Relaxed structures: F-43m BeSe(100) on Cmc21 HfGeTe4(010)

10 cells of BeSe(100) on 3 of HfGeTe4(010), with [02-1] along [001]; the film is strained by +3.6% and −4.3% in the plane and +0.4% along its normal. The learned potential PET-MAD placed the film on the substrate, for up to three pairs of terminations. DFT then relaxed up to 6 Å on each side of the interface, with the rest of the substrate held and the rest of the film rigid, and the same atoms of each slab alone.

The interface (70 Be, 18 Ge, 18 Hf, 70 Se and 72 Te atoms), relaxed in r2SCAN+rVV10:
248
Lattice="0 11.0356 0 -11.9408 0 0 0 0 56" pbc="T T F"
Te -11.938 10.693 7.131
Te -7.958 10.693 7.131
Te -3.978 10.693 7.131
Te -11.939 2.099 8.376
Te -7.959 2.099 8.376
Te -3.979 2.099 8.376
Te -9.957 8.017 8.719
Te -5.976 8.017 8.719
Te -1.996 8.017 8.719
Hf -9.952 0.031 9.258
Hf -5.972 0.031 9.258
Hf -1.992 0.031 9.258
Te -9.951 4.679 10.384
Te -5.971 4.679 10.384
Te -1.991 4.679 10.384
Ge -7.963 7.636 10.483
Ge -3.983 7.636 10.483
Ge -0.003 7.636 10.483
Ge -9.952 2.111 11.161
Ge -5.972 2.111 11.161
Ge -1.992 2.111 11.161
Te -7.961 10.209 11.265
Te -3.981 10.209 11.265
Te -0.001 10.209 11.265
Hf -7.961 5.528 12.385
Hf -3.98 5.528 12.385
Hf 0 5.528 12.385
Te -7.961 2.525 12.909
Te -3.98 2.525 12.909
Te 0 2.525 12.909
Te -9.951 7.589 13.216
Te -5.97 7.589 13.216
Te -1.99 7.589 13.216
Te -9.951 5.193 14.551
Te -5.97 5.193 14.551
Te -1.99 5.193 14.551
Te -9.951 10.711 15.168
Te -5.97 10.711 15.168
Te -1.99 10.711 15.168
Te -9.951 2.071 16.502
Te -5.97 2.071 16.502
Te -1.99 2.071 16.502
Te -7.961 8.043 16.81
Te -3.98 8.043 16.81
Te 0 8.043 16.81
Hf -7.961 0.01 17.333
Hf -3.98 0.01 17.333
Hf 0 0.01 17.333
Te -7.961 4.68 18.482
Te -3.98 4.68 18.482
Te 0 4.68 18.482
Ge -9.951 7.607 18.556
Ge -5.97 7.607 18.556
Ge -1.99 7.607 18.556
Ge -7.961 2.09 19.259
Ge -3.98 2.09 19.259
Ge 0 2.09 19.259
Te -9.951 10.198 19.334
Te -5.97 10.198 19.334
Te -1.99 10.198 19.334
Hf -9.951 5.528 20.482
Hf -5.97 5.528 20.482
Hf -1.99 5.528 20.482
Te -9.951 2.525 21.006
Te -5.97 2.525 21.006
Te -1.99 2.525 21.006
Te -7.961 7.589 21.314
Te -3.98 7.589 21.314
Te 0 7.589 21.314
Te -7.961 5.193 22.648
Te -3.98 5.193 22.648
Te 0 5.193 22.648
Te -7.961 10.711 23.265
Te -3.98 10.711 23.265
Te 0 10.711 23.265
Te -7.961 2.071 24.599
Te -3.98 2.071 24.599
Te 0 2.071 24.599
Te -9.951 8.043 24.907
Te -5.97 8.043 24.907
Te -1.99 8.043 24.907
Hf -9.949 0.006 25.423
Hf -5.968 0.004 25.426
Hf -1.992 0.004 25.427
Te -9.94 4.655 26.49
Te -2.003 4.651 26.536
Te -5.954 4.656 26.552
Ge -7.963 7.622 26.64
Ge -3.97 7.608 26.646
Ge 0 7.621 26.644
Ge -9.923 2.085 27.331
Ge -5.988 2.075 27.349
Ge -1.99 2.076 27.362
Te -7.962 10.199 27.425
Te -3.976 10.186 27.432
Te -0.004 10.193 27.427
Hf -11.916 5.506 28.489
Hf -7.974 5.547 28.496
Hf -3.971 5.499 28.532
Te -11.903 2.457 29.088
Te -7.962 2.512 29.11
Te -4.001 2.458 29.115
Te -9.959 7.605 29.349
Te -5.963 7.603 29.34
Te -1.962 7.489 29.573
Te -1.973 4.903 30.546
Te -9.941 5.167 30.577
Te -5.994 5.229 30.704
Be -7.403 5.906 32.717
Be -0.85 4.047 32.779
Be -5.313 1.613 33.05
Be -2.917 8.265 32.982
Be -10.113 10.477 33.08
Se -9.449 1.297 33.234
Se -2.285 10.123 33.246
Se -5.992 10.806 33.233
Se -1.184 2.104 33.251
Se -4.66 3.461 33.342
Se -7.119 7.825 33.317
Se -10.77 8.621 33.262
Se -3.608 6.451 33.39
Se -8.306 4.239 33.461
Se -11.851 5.678 33.492
Be -7.72 0.534 34.57
Be -11.291 1.688 34.566
Be -2.88 2.736 34.619
Be -5.386 7.175 34.639
Be -8.925 8.22 34.6
Be -0.556 9.368 34.582
Be -4.138 10.461 34.577
Be -6.506 3.838 34.699
Be -10.081 4.947 34.692
Be -1.751 6.068 34.712
Se -11.889 0.001 35.91
Se -3.531 1.08 35.932
Se -4.74 8.828 35.949
Se -8.332 9.917 35.922
Se -7.098 2.149 35.968
Se -10.698 3.28 35.973
Se -2.343 4.384 35.99
Se -5.921 5.511 35.993
Se -9.502 6.614 35.989
Se -1.165 7.753 35.981
Be -1.736 0.532 37.192
Be -5.311 1.629 37.21
Be -8.903 2.734 37.209
Be -0.54 3.841 37.217
Be -4.133 4.95 37.222
Be -7.718 6.057 37.221
Be -11.301 7.164 37.213
Be -2.958 8.273 37.214
Be -6.537 9.374 37.195
Be -10.109 10.473 37.19
Se -9.507 1.089 38.539
Se -1.149 2.192 38.539
Se -4.731 3.296 38.539
Se -8.313 4.399 38.539
Se -11.896 5.503 38.539
Se -3.537 6.606 38.539
Se -7.119 7.71 38.539
Se -10.701 8.814 38.539
Se -2.343 9.917 38.539
Se -5.925 11.021 38.539
Be -7.716 0.536 39.801
Be -11.299 1.639 39.801
Be -2.94 2.743 39.801
Be -6.522 3.846 39.801
Be -10.105 4.95 39.801
Be -1.746 6.054 39.801
Be -5.328 7.157 39.801
Be -8.911 8.261 39.801
Be -0.552 9.364 39.801
Be -4.134 10.468 39.801
Se -3.537 1.089 41.127
Se -7.119 2.192 41.127
Se -10.701 3.296 41.127
Se -2.343 4.399 41.127
Se -5.925 5.503 41.127
Se -9.507 6.606 41.127
Se -1.149 7.71 41.127
Se -4.731 8.814 41.127
Se -8.313 9.917 41.127
Se -11.896 11.021 41.127
Be -1.746 0.536 42.389
Be -5.328 1.639 42.389
Be -8.911 2.743 42.389
Be -0.552 3.846 42.389
Be -4.134 4.95 42.389
Be -7.716 6.054 42.389
Be -11.299 7.157 42.389
Be -2.94 8.261 42.389
Be -6.522 9.364 42.389
Be -10.105 10.468 42.389
Se -9.507 1.089 43.715
Se -1.149 2.192 43.715
Se -4.731 3.296 43.715
Se -8.313 4.399 43.715
Se -11.896 5.503 43.715
Se -3.537 6.606 43.715
Se -7.119 7.71 43.715
Se -10.701 8.814 43.715
Se -2.343 9.917 43.715
Se -5.925 11.021 43.715
Be -7.717 0.536 44.955
Be -11.299 1.639 44.965
Be -2.94 2.744 44.955
Be -6.523 3.846 44.965
Be -10.105 4.951 44.955
Be -1.747 6.053 44.965
Be -5.329 7.158 44.955
Be -8.911 8.261 44.965
Be -0.552 9.365 44.955
Be -4.135 10.468 44.965
Se -3.537 1.094 46.285
Se -7.121 2.186 46.285
Se -10.701 3.301 46.285
Se -2.345 4.393 46.285
Se -5.925 5.508 46.285
Se -9.509 6.6 46.285
Se -1.149 7.715 46.285
Se -4.733 8.808 46.285
Se -8.313 9.922 46.285
Se -11.898 11.015 46.285
Be -1.749 0.533 47.566
Be -5.331 1.635 47.57
Be -8.914 2.74 47.566
Be -0.555 3.842 47.57
Be -4.137 4.947 47.566
Be -7.719 6.049 47.57
Be -11.302 7.155 47.566
Be -2.943 8.256 47.57
Be -6.526 9.362 47.566
Be -10.107 10.463 47.57
Be -7.722 0.541 48.92
Se -9.643 1.132 48.933
Se -1.027 2.142 48.935
Be -2.946 2.748 48.92
Se -4.867 3.339 48.933
Se -8.192 4.349 48.935
Be -10.111 4.955 48.92
Se -0.09 5.546 48.933
Se -3.415 6.556 48.935
Be -5.334 7.162 48.92
Se -7.255 7.754 48.933
Se -10.58 8.763 48.935
Be -0.558 9.369 48.92
Se -2.478 9.961 48.933
Se -5.804 10.97 48.935

The strained slab of F-43m BeSe(100) alone (70 Be and 70 Se atoms), relaxed in r2SCAN+rVV10:
140
Lattice="0 11.0356 0 -11.9408 0 0 0 0 28.8" pbc="T T F"
Be -5.323 1.614 6.465
Be -0.546 3.822 6.463
Be -7.711 6.031 6.463
Be -2.934 8.237 6.462
Be -10.101 10.443 6.463
Se -9.447 1.254 6.661
Se -1.201 1.976 6.663
Se -4.67 3.461 6.664
Se -8.366 4.184 6.663
Se -11.834 5.669 6.662
Se -3.589 6.39 6.663
Se -7.058 7.878 6.663
Se -10.755 8.596 6.662
Se -2.281 10.084 6.662
Se -5.978 10.803 6.664
Be -7.713 0.512 7.977
Be -11.294 1.615 7.983
Be -2.935 2.719 7.977
Be -6.518 3.822 7.984
Be -10.1 4.927 7.977
Be -1.741 6.03 7.983
Be -5.323 7.134 7.977
Be -8.907 8.237 7.983
Be -0.547 9.34 7.977
Be -4.129 10.443 7.983
Se -3.54 1.067 9.319
Se -7.107 2.162 9.32
Se -10.705 3.275 9.319
Se -2.331 4.369 9.319
Se -5.928 5.483 9.319
Se -9.495 6.577 9.32
Se -1.152 7.689 9.319
Se -4.719 8.784 9.32
Se -8.317 9.896 9.32
Se -11.884 10.991 9.319
Be -1.742 0.512 10.565
Be -5.324 1.615 10.571
Be -8.906 2.719 10.565
Be -0.548 3.823 10.571
Be -4.13 4.926 10.565
Be -7.712 6.03 10.571
Be -11.294 7.133 10.565
Be -2.936 8.237 10.571
Be -6.518 9.34 10.565
Be -10.101 10.444 10.571
Se -9.503 1.064 11.896
Se -1.145 2.167 11.896
Se -4.727 3.271 11.896
Se -8.309 4.374 11.896
Se -11.892 5.478 11.896
Se -3.533 6.581 11.896
Se -7.115 7.685 11.896
Se -10.697 8.789 11.896
Se -2.339 9.892 11.896
Se -5.921 10.996 11.896
Be -7.712 0.511 13.158
Be -11.295 1.614 13.158
Be -2.936 2.718 13.158
Be -6.518 3.821 13.158
Be -10.101 4.925 13.158
Be -1.742 6.029 13.158
Be -5.324 7.132 13.158
Be -8.906 8.236 13.158
Be -0.548 9.339 13.158
Be -4.13 10.443 13.158
Se -3.533 1.064 14.484
Se -7.115 2.167 14.484
Se -10.697 3.271 14.484
Se -2.339 4.374 14.484
Se -5.921 5.478 14.484
Se -9.503 6.581 14.484
Se -1.145 7.685 14.484
Se -4.727 8.789 14.484
Se -8.309 9.892 14.484
Se -11.892 10.996 14.484
Be -1.742 0.511 15.746
Be -5.324 1.614 15.746
Be -8.906 2.718 15.746
Be -0.548 3.821 15.746
Be -4.13 4.925 15.746
Be -7.712 6.029 15.746
Be -11.295 7.132 15.746
Be -2.936 8.236 15.746
Be -6.518 9.339 15.746
Be -10.101 10.443 15.746
Se -9.503 1.064 17.072
Se -1.145 2.167 17.072
Se -4.727 3.271 17.072
Se -8.309 4.374 17.072
Se -11.892 5.478 17.072
Se -3.533 6.581 17.072
Se -7.115 7.685 17.072
Se -10.697 8.789 17.072
Se -2.339 9.892 17.072
Se -5.921 10.996 17.072
Be -7.713 0.511 18.312
Be -11.295 1.614 18.322
Be -2.936 2.719 18.312
Be -6.519 3.821 18.322
Be -10.101 4.926 18.312
Be -1.743 6.028 18.322
Be -5.325 7.133 18.312
Be -8.907 8.236 18.322
Be -0.548 9.34 18.312
Be -4.131 10.443 18.322
Se -3.533 1.069 19.642
Se -7.117 2.161 19.642
Se -10.697 3.276 19.642
Se -2.341 4.368 19.642
Se -5.921 5.483 19.642
Se -9.505 6.575 19.642
Se -1.145 7.69 19.642
Se -4.729 8.782 19.642
Se -8.309 9.897 19.642
Se -11.893 10.99 19.642
Be -1.745 0.508 20.923
Be -5.327 1.61 20.927
Be -8.91 2.715 20.923
Be -0.551 3.817 20.927
Be -4.133 4.922 20.923
Be -7.715 6.024 20.927
Be -11.298 7.13 20.923
Be -2.939 8.231 20.927
Be -6.521 9.337 20.923
Be -10.103 10.438 20.927
Be -7.718 0.516 22.277
Se -9.639 1.107 22.29
Se -1.023 2.117 22.292
Be -2.942 2.723 22.277
Se -4.863 3.314 22.29
Se -8.188 4.324 22.292
Be -10.107 4.93 22.277
Se -0.086 5.521 22.29
Se -3.411 6.531 22.292
Be -5.33 7.137 22.277
Se -7.251 7.728 22.29
Se -10.576 8.738 22.292
Be -0.554 9.344 22.277
Se -2.474 9.935 22.29
Se -5.8 10.945 22.292

The interface (70 Be, 18 Ge, 18 Hf, 70 Se and 72 Te atoms), relaxed in r2SCAN+rVV10:
248
Lattice="0 11.0356 0 -11.9408 0 0 0 0 57.6" pbc="T T F"
Te -11.938 10.693 6.727
Te -7.958 10.693 6.727
Te -3.978 10.693 6.727
Te -11.939 2.099 7.973
Te -7.959 2.099 7.973
Te -3.979 2.099 7.973
Te -9.957 8.017 8.315
Te -5.976 8.017 8.315
Te -1.996 8.017 8.315
Hf -9.952 0.031 8.854
Hf -5.972 0.031 8.854
Hf -1.992 0.031 8.854
Te -9.951 4.679 9.98
Te -5.971 4.679 9.98
Te -1.991 4.679 9.98
Ge -7.963 7.636 10.079
Ge -3.983 7.636 10.079
Ge -0.003 7.636 10.079
Ge -9.952 2.111 10.757
Ge -5.972 2.111 10.757
Ge -1.992 2.111 10.757
Te -7.961 10.209 10.862
Te -3.981 10.209 10.862
Te -0.001 10.209 10.862
Hf -7.961 5.528 11.981
Hf -3.98 5.528 11.981
Hf 0 5.528 11.981
Te -7.961 2.525 12.505
Te -3.98 2.525 12.505
Te 0 2.525 12.505
Te -9.951 7.589 12.813
Te -5.97 7.589 12.813
Te -1.99 7.589 12.813
Te -9.951 5.193 14.147
Te -5.97 5.193 14.147
Te -1.99 5.193 14.147
Te -9.951 10.711 14.764
Te -5.97 10.711 14.764
Te -1.99 10.711 14.764
Te -9.951 2.071 16.098
Te -5.97 2.071 16.098
Te -1.99 2.071 16.098
Te -7.961 8.043 16.406
Te -3.98 8.043 16.406
Te 0 8.043 16.406
Hf -7.961 0.01 16.93
Hf -3.98 0.01 16.93
Hf 0 0.01 16.93
Te -7.961 4.68 18.078
Te -3.98 4.68 18.078
Te 0 4.68 18.078
Ge -9.951 7.607 18.153
Ge -5.97 7.607 18.153
Ge -1.99 7.607 18.153
Ge -7.961 2.09 18.856
Ge -3.98 2.09 18.856
Ge 0 2.09 18.856
Te -9.951 10.198 18.93
Te -5.97 10.198 18.93
Te -1.99 10.198 18.93
Hf -9.951 5.528 20.079
Hf -5.97 5.528 20.079
Hf -1.99 5.528 20.079
Te -9.951 2.525 20.602
Te -5.97 2.525 20.602
Te -1.99 2.525 20.602
Te -7.961 7.589 20.91
Te -3.98 7.589 20.91
Te 0 7.589 20.91
Te -7.961 5.193 22.244
Te -3.98 5.193 22.244
Te 0 5.193 22.244
Te -7.961 10.711 22.861
Te -3.98 10.711 22.861
Te 0 10.711 22.861
Te -7.961 2.071 24.196
Te -3.98 2.071 24.196
Te 0 2.071 24.196
Te -9.951 8.043 24.504
Te -5.97 8.043 24.504
Te -1.99 8.043 24.504
Hf -9.947 0.01 25.024
Hf -5.974 0.009 25.025
Hf -1.99 0.01 25.023
Te -9.943 4.67 26.148
Te -1.992 4.673 26.141
Te -5.973 4.667 26.162
Ge -11.933 7.629 26.244
Ge -3.989 7.624 26.241
Ge -7.962 7.613 26.252
Ge -1.995 2.092 26.944
Ge -9.957 2.095 26.965
Ge -5.952 2.092 26.974
Te -11.931 10.21 27.018
Te -7.961 10.195 27.027
Te -3.989 10.209 27.016
Hf -3.972 5.559 28.131
Hf -0.01 5.552 28.125
Hf -7.963 5.509 28.159
Te -7.959 2.485 28.719
Te -3.95 2.528 28.721
Te -0.022 2.518 28.708
Te -2.019 7.712 28.829
Te -9.95 7.545 29.092
Te -5.982 7.565 29.061
Te -9.999 5.031 30.204
Te -5.914 5.106 30.266
Te -1.965 5.437 30.314
Se -5.804 1.771 32.516
Se -3.464 8.459 32.525
Se -10.588 10.628 32.533
Se -1.132 3.37 32.663
Se -8.101 6.638 32.684
Be -7.12 2.184 34.046
Be -2.131 8.012 34.025
Be -4.488 1.371 34.053
Be -11.61 3.46 34.11
Be -2.359 4.278 34.073
Be -6.843 5.864 34.104
Be -9.538 6.697 34.135
Be -4.766 8.827 34.069
Be -9.277 10.2 34.059
Be -11.91 11.033 34.058
Se -8.188 0.679 35.243
Se -10.594 5.084 35.191
Se -2.205 6.157 35.211
Se -1.053 9.507 35.235
Se -3.46 2.864 35.298
Se -7.018 4.01 35.259
Se -5.769 7.318 35.307
Se -4.626 10.619 35.305
Se -11.738 1.73 35.396
Se -9.432 8.454 35.383
Be -8.813 4.516 36.528
Be -0.425 5.663 36.518
Be -3.999 6.709 36.544
Be -2.815 10.083 36.543
Be -6.424 0.107 36.551
Be -9.939 1.234 36.595
Be -1.648 2.294 36.575
Be -5.224 3.471 36.558
Be -7.586 7.891 36.572
Be -11.236 8.949 36.584
Se -2.234 0.667 37.901
Se -5.822 1.787 37.866
Se -9.384 2.897 37.893
Se -1.035 3.993 37.855
Se -4.614 5.094 37.89
Se -8.204 6.194 37.855
Se -11.794 7.286 37.884
Se -3.409 8.396 37.856
Se -7.002 9.517 37.902
Se -10.588 10.607 37.898
Be -0.438 0.126 39.134
Be -4.02 1.23 39.134
Be -7.602 2.333 39.134
Be -11.185 3.437 39.134
Be -2.826 4.54 39.134
Be -6.408 5.644 39.134
Be -9.991 6.747 39.134
Be -1.632 7.851 39.134
Be -5.214 8.954 39.134
Be -8.796 10.058 39.134
Se -8.199 0.679 40.459
Se -11.782 1.782 40.459
Se -3.423 2.886 40.459
Se -7.005 3.99 40.459
Se -10.588 5.093 40.459
Se -2.229 6.197 40.459
Se -5.811 7.3 40.459
Se -9.393 8.404 40.459
Se -1.035 9.507 40.459
Se -4.617 10.611 40.459
Be -6.408 0.126 41.722
Be -9.991 1.23 41.722
Be -1.632 2.333 41.722
Be -5.214 3.437 41.722
Be -8.796 4.54 41.722
Be -0.438 5.644 41.722
Be -4.02 6.747 41.722
Be -7.602 7.851 41.722
Be -11.185 8.954 41.722
Be -2.826 10.058 41.722
Se -2.229 0.679 43.048
Se -5.811 1.782 43.048
Se -9.393 2.886 43.048
Se -1.035 3.99 43.048
Se -4.617 5.093 43.048
Se -8.199 6.197 43.048
Se -11.782 7.3 43.048
Se -3.423 8.404 43.048
Se -7.005 9.507 43.048
Se -10.588 10.611 43.048
Be -0.438 0.126 44.31
Be -4.02 1.23 44.31
Be -7.602 2.333 44.31
Be -11.185 3.437 44.31
Be -2.826 4.54 44.31
Be -6.408 5.644 44.31
Be -9.991 6.747 44.31
Be -1.632 7.851 44.31
Be -5.214 8.954 44.31
Be -8.796 10.058 44.31
Se -8.201 0.679 45.635
Se -11.782 1.781 45.621
Se -3.424 2.886 45.635
Se -7.005 3.989 45.621
Se -10.589 5.093 45.635
Se -2.229 6.196 45.621
Se -5.812 7.3 45.635
Se -9.394 8.403 45.621
Se -1.036 9.507 45.635
Se -4.617 10.61 45.621
Be -6.385 0.125 46.877
Be -10.017 1.229 46.878
Be -1.609 2.333 46.877
Be -5.241 3.436 46.878
Be -8.774 4.54 46.877
Be -0.464 5.643 46.878
Be -3.997 6.747 46.877
Be -7.629 7.85 46.878
Be -11.162 8.954 46.877
Be -2.852 10.057 46.878
Se -2.23 0.678 48.193
Se -5.813 1.78 48.237
Se -9.394 2.885 48.193
Se -1.037 3.987 48.237
Se -4.618 5.092 48.193
Se -8.201 6.195 48.237
Se -11.783 7.3 48.193
Se -3.425 8.402 48.237
Se -7.006 9.507 48.193
Se -10.589 10.609 48.237
Be -3.873 1.641 49.349
Be -7.753 1.917 49.348
Be -11.037 3.848 49.349
Be -2.977 4.124 49.348
Be -6.261 6.055 49.349
Be -10.142 6.331 49.348
Be -1.484 8.262 49.349
Be -5.365 8.538 49.348
Be -8.649 10.469 49.349
Be -0.589 10.745 49.348
Se -8.209 0.678 50.918
Se -3.432 2.885 50.918
Se -10.597 5.092 50.918
Se -5.82 7.3 50.918
Se -1.044 9.507 50.918

The strained slab of F-43m BeSe(100) alone (70 Be and 70 Se atoms), relaxed in r2SCAN+rVV10:
140
Lattice="0 11.0356 0 -11.9408 0 0 0 0 32" pbc="T T F"
Se -5.818 1.794 6.813
Se -1.042 3.999 6.812
Se -8.206 6.209 6.813
Se -3.43 8.416 6.812
Se -10.594 10.623 6.812
Be -4.503 1.387 8.332
Be -7.132 2.201 8.332
Be -11.668 3.594 8.332
Be -2.356 4.408 8.332
Be -6.892 5.802 8.332
Be -9.521 6.616 8.332
Be -2.115 8.009 8.332
Be -4.744 8.822 8.332
Be -9.28 10.216 8.332
Be -11.909 11.03 8.332
Se -8.206 0.69 9.518
Se -3.43 2.898 9.518
Se -10.594 5.105 9.517
Se -5.818 7.312 9.518
Se -1.042 9.519 9.518
Se -11.788 1.794 9.572
Se -7.012 4.001 9.573
Se -2.235 6.208 9.572
Se -9.4 8.416 9.572
Se -4.624 10.622 9.572
Be -6.431 0.112 10.815
Be -9.981 1.268 10.815
Be -1.655 2.319 10.815
Be -5.204 3.475 10.815
Be -8.82 4.526 10.815
Be -0.428 5.682 10.815
Be -4.043 6.733 10.815
Be -7.593 7.889 10.815
Be -11.208 8.941 10.815
Be -2.816 10.097 10.815
Se -5.818 1.793 12.127
Se -1.042 4.001 12.126
Se -8.206 6.208 12.126
Se -3.43 8.415 12.126
Se -10.594 10.622 12.126
Se -2.236 0.69 12.155
Se -9.4 2.897 12.155
Se -4.624 5.104 12.155
Se -11.788 7.311 12.155
Se -7.012 9.518 12.155
Be -0.445 0.137 13.39
Be -4.027 1.241 13.39
Be -7.61 2.344 13.39
Be -11.192 3.448 13.39
Be -2.833 4.551 13.39
Be -6.415 5.655 13.39
Be -9.998 6.758 13.39
Be -1.639 7.862 13.39
Be -5.221 8.966 13.39
Be -8.804 10.069 13.39
Se -8.207 0.69 14.716
Se -11.789 1.793 14.716
Se -3.43 2.897 14.716
Se -7.012 4 14.716
Se -10.595 5.104 14.716
Se -2.236 6.208 14.716
Se -5.818 7.311 14.716
Se -9.401 8.415 14.716
Se -1.042 9.518 14.716
Se -4.624 10.622 14.716
Be -6.415 0.137 15.979
Be -9.998 1.241 15.979
Be -1.639 2.344 15.979
Be -5.221 3.448 15.979
Be -8.804 4.551 15.979
Be -0.445 5.655 15.979
Be -4.027 6.758 15.979
Be -7.61 7.862 15.979
Be -11.192 8.966 15.979
Be -2.833 10.069 15.979
Se -2.236 0.69 17.304
Se -5.818 1.793 17.304
Se -9.401 2.897 17.304
Se -1.042 4 17.304
Se -4.624 5.104 17.304
Se -8.207 6.208 17.304
Se -11.789 7.311 17.304
Se -3.43 8.415 17.304
Se -7.012 9.518 17.304
Se -10.595 10.622 17.304
Be -0.445 0.137 18.567
Be -4.027 1.241 18.567
Be -7.61 2.344 18.567
Be -11.192 3.448 18.567
Be -2.833 4.551 18.567
Be -6.415 5.655 18.567
Be -9.998 6.758 18.567
Be -1.639 7.862 18.567
Be -5.221 8.966 18.567
Be -8.804 10.069 18.567
Se -8.208 0.69 19.892
Se -11.789 1.792 19.877
Se -3.432 2.897 19.892
Se -7.013 3.999 19.877
Se -10.596 5.104 19.892
Se -2.236 6.207 19.877
Se -5.82 7.311 19.892
Se -9.401 8.414 19.877
Se -1.043 9.518 19.892
Se -4.624 10.621 19.877
Be -6.393 0.136 21.133
Be -10.024 1.24 21.134
Be -1.616 2.344 21.133
Be -5.248 3.447 21.134
Be -8.781 4.551 21.133
Be -0.471 5.654 21.134
Be -4.005 6.758 21.133
Be -7.636 7.861 21.134
Be -11.169 8.965 21.133
Be -2.86 10.068 21.134
Se -2.237 0.689 22.449
Se -9.402 2.896 22.449
Se -4.625 5.103 22.449
Se -11.79 7.311 22.449
Se -7.013 9.518 22.449
Se -5.82 1.791 22.493
Se -1.044 3.998 22.493
Se -8.208 6.205 22.493
Se -3.432 8.413 22.493
Se -10.597 10.62 22.493
Be -3.88 1.652 23.605
Be -7.761 1.928 23.605
Be -11.044 3.859 23.605
Be -2.984 4.135 23.605
Be -6.268 6.066 23.605
Be -10.149 6.342 23.605
Be -1.492 8.273 23.605
Be -5.372 8.549 23.605
Be -8.656 10.48 23.605
Be -0.596 10.756 23.605
Se -8.216 0.689 25.175
Se -3.439 2.896 25.175
Se -10.604 5.103 25.175
Se -5.828 7.311 25.175
Se -1.051 9.518 25.175
